Relaxed point defects in AlSbO4 (P-421m)

Each is one defect in a periodic cell, named by the atoms that it adds and removes. Nearby atoms may have rearranged, and its site needn't be the most stable one. Unless it was free, the lattice is the bulk crystal's, which may come from another functional.

Si in place of one Al atom (Al39O160Sb40Si, charge +1), loosely relaxed in r2SCAN+rVV10:
240
Lattice="13.5781 4.526 0 -4.526 13.5781 0 4.526 9.0521 11.9036" pbc="T T T"
Si 0 2.263 0.705
Al 4.531 2.263 0.703
O 1.298 3.56 0.711
O 5.884 3.617 0.697
O -1.36 5.436 0.693
O 3.142 5.403 0.691
O 7.694 5.435 0.697
O 12.28 5.492 0.711
Al 0.002 6.793 0.703
Al 4.522 6.783 0.704
Al 9.046 6.788 0.703
O 1.357 8.142 0.699
O 5.882 8.142 0.699
O 10.405 8.149 0.693
O -1.354 9.956 0.698
O 3.173 9.953 0.698
O 7.694 9.958 0.698
Al 0.008 11.309 0.706
Al 4.526 11.315 0.704
Al 9.044 11.321 0.705
O -3.166 12.669 0.694
O 1.358 12.672 0.698
O 5.879 12.676 0.697
O 10.407 12.674 0.698
O -1.352 14.481 0.693
O 3.17 14.489 0.699
O 7.695 14.489 0.699
Al 4.53 15.848 0.704
Al 9.05 15.838 0.703
O 5.91 17.227 0.691
O 12.746 7.621 2.124
Sb 11.304 9.063 2.148
Sb -2.252 13.567 2.148
O 9.884 19.536 2.125
O 3.657 3.116 2.2
Sb 2.257 4.518 2.163
Sb 6.789 4.526 2.157
O 0.853 5.918 2.2
O 5.373 5.921 2.202
O 9.92 5.937 2.2
O -0.858 7.64 2.205
O 3.661 7.633 2.202
O 8.198 7.646 2.205
Sb 2.266 9.05 2.158
Sb 6.787 9.052 2.158
O 0.862 10.456 2.206
O 5.384 10.459 2.207
O 9.905 10.462 2.206
O -0.853 12.168 2.207
O 3.668 12.172 2.206
O 8.191 12.175 2.205
Sb 2.265 13.579 2.158
Sb 6.785 13.58 2.157
Sb 11.315 13.579 2.159
O 0.854 14.984 2.206
O 5.391 14.998 2.202
O 9.91 14.991 2.205
O 3.68 16.71 2.202
O 8.199 16.712 2.2
Sb 6.795 18.112 2.164
O 1.396 3.658 3.734
O 3.115 5.377 3.743
O 7.646 5.385 3.742
O 1.407 8.191 3.743
O 5.931 8.191 3.744
O 10.479 8.178 3.729
O 3.122 9.906 3.746
O 7.645 9.909 3.745
O 12.189 9.887 3.729
O 1.407 12.722 3.745
O 5.929 12.726 3.745
O 10.454 12.723 3.743
O 3.121 14.44 3.744
O 7.645 14.439 3.742
O 12.175 14.434 3.743
O -1.428 14.453 3.73
O 1.406 17.246 3.742
O 5.937 17.254 3.744
O 10.441 17.27 3.73
O 7.655 18.973 3.735
Sb 4.524 6.785 3.794
Sb 9.051 6.788 3.793
Sb 0.006 11.311 3.795
Sb 4.525 11.316 3.794
Sb 9.045 11.32 3.795
Sb 13.58 11.314 3.793
Sb 0 15.843 3.794
Sb 4.529 15.845 3.794
Sb 9.05 15.842 3.793
Sb 9.051 20.368 3.792
O 12.67 7.697 5.24
Al 2.265 9.05 5.247
Al 6.787 9.053 5.249
Al 11.313 9.054 5.245
O 9.959 10.406 5.246
O 14.484 10.403 5.25
O 12.667 12.216 5.249
Al 2.264 13.578 5.249
Al 6.787 13.58 5.247
Al 11.315 13.578 5.247
O 9.963 14.941 5.249
O -0.91 16.748 5.25
O 8.146 16.753 5.25
O 12.671 16.751 5.247
Al 2.263 18.104 5.249
Al 11.316 18.104 5.245
O 5.436 19.461 5.249
O 9.959 19.46 5.24
Al 2.264 4.527 5.251
O 5.432 5.88 5.253
O 3.619 7.693 5.253
O 8.149 7.7 5.251
O 0.909 10.408 5.256
O 5.432 10.409 5.255
O 3.619 12.222 5.255
O 8.142 12.222 5.256
O 0.902 14.931 5.25
O 5.433 14.937 5.253
O 3.621 16.75 5.253
Al 6.788 18.104 5.251
O 10.409 8.146 6.647
O 12.22 9.958 6.648
O 14.934 12.67 6.648
O 7.697 14.486 6.648
O 10.41 17.199 6.648
O 7.697 19.01 6.648
O 12.221 19.011 6.648
O 10.407 21.724 6.648
O 3.17 5.433 6.652
Al 4.527 6.789 6.657
O 5.882 8.147 6.655
O 3.173 9.96 6.654
O 7.695 9.96 6.655
Al 4.526 11.315 6.656
Al 9.053 11.313 6.656
Al 13.576 11.314 6.654
O 1.358 12.671 6.655
O 5.879 12.67 6.653
O 10.408 12.67 6.65
O 3.17 14.484 6.655
O 12.223 14.486 6.65
Al -0.001 15.84 6.655
Al 4.525 15.842 6.657
Al 9.054 15.843 6.654
Al 13.577 15.843 6.656
O 1.356 17.197 6.651
O 5.882 17.198 6.652
O 3.171 19.012 6.651
Al 4.527 20.368 6.655
Al 9.052 20.367 6.654
Sb 2.261 9.051 8.104
Sb 6.791 9.05 8.113
Sb 11.314 9.052 8.109
Sb 2.261 13.58 8.112
Sb 6.79 13.579 8.104
Sb 11.315 13.578 8.108
Sb 2.263 18.104 8.111
Sb 6.791 18.102 8.111
Sb 11.316 18.104 8.109
Sb 11.313 22.632 8.11
O 3.67 7.653 8.162
O 5.385 10.458 8.174
O 9.902 10.453 8.163
O 14.436 10.462 8.158
O 3.668 12.172 8.174
O 8.19 12.171 8.163
O 12.723 12.176 8.159
O 0.857 14.983 8.166
O 5.382 14.978 8.162
O 9.908 14.981 8.159
O 14.44 14.986 8.163
O 3.664 16.69 8.163
O 8.194 16.695 8.159
O 12.728 16.704 8.163
O 0.863 19.519 8.163
O 5.386 19.509 8.155
O 9.91 19.511 8.157
O 3.669 21.226 8.167
O 8.194 21.224 8.156
O 12.718 21.226 8.155
O 5.917 8.222 9.715
O 3.128 9.919 9.708
O 7.62 9.925 9.715
Sb 4.526 11.316 9.747
Sb 9.05 11.317 9.748
Sb 13.579 11.317 9.744
O 5.923 12.712 9.708
O 10.457 12.72 9.698
O 14.99 12.728 9.698
O 3.136 14.409 9.714
O 7.641 14.429 9.698
O 12.172 14.437 9.698
Sb 4.528 15.839 9.748
Sb 9.053 15.839 9.744
Sb 13.579 15.84 9.748
O 1.403 17.249 9.698
O 5.933 17.242 9.699
O 10.458 17.244 9.698
O 15.01 17.231 9.715
O 3.123 18.96 9.699
O 7.648 18.958 9.698
O 12.172 18.963 9.697
Sb -0.002 20.37 9.748
Sb 4.536 20.358 9.745
Sb 9.051 20.368 9.746
Sb 13.569 20.376 9.744
O 5.932 21.772 9.697
O 10.455 21.777 9.698
O 7.646 23.491 9.698
O 12.171 23.493 9.698
O 8.133 12.218 11.21
O 12.681 12.23 11.207
Al 6.782 13.57 11.188
Al 11.315 13.578 11.199
Al 15.849 13.587 11.189
O 5.429 14.92 11.21
O 9.95 14.926 11.208
O 14.497 14.938 11.21
O 3.62 16.743 11.206
O 8.14 16.736 11.208
O 12.674 16.747 11.205
Al 2.263 18.104 11.199
Al 6.792 18.1 11.2
Al 11.312 18.105 11.199
Al 15.818 18.128 11.209
O 0.906 19.465 11.205
O 5.438 19.456 11.208
O 9.959 19.461 11.205
O 14.477 19.468 11.204
O 3.627 21.266 11.204
O 8.145 21.274 11.205
O 12.667 21.278 11.207
Al 2.287 22.606 11.209
Al 6.791 22.631 11.199
Al 11.313 22.634 11.2
O 5.43 23.988 11.205
O 9.964 23.999 11.208
O 12.675 25.814 11.21
O 5.394 10.447 11.299
O 3.658 12.184 11.299
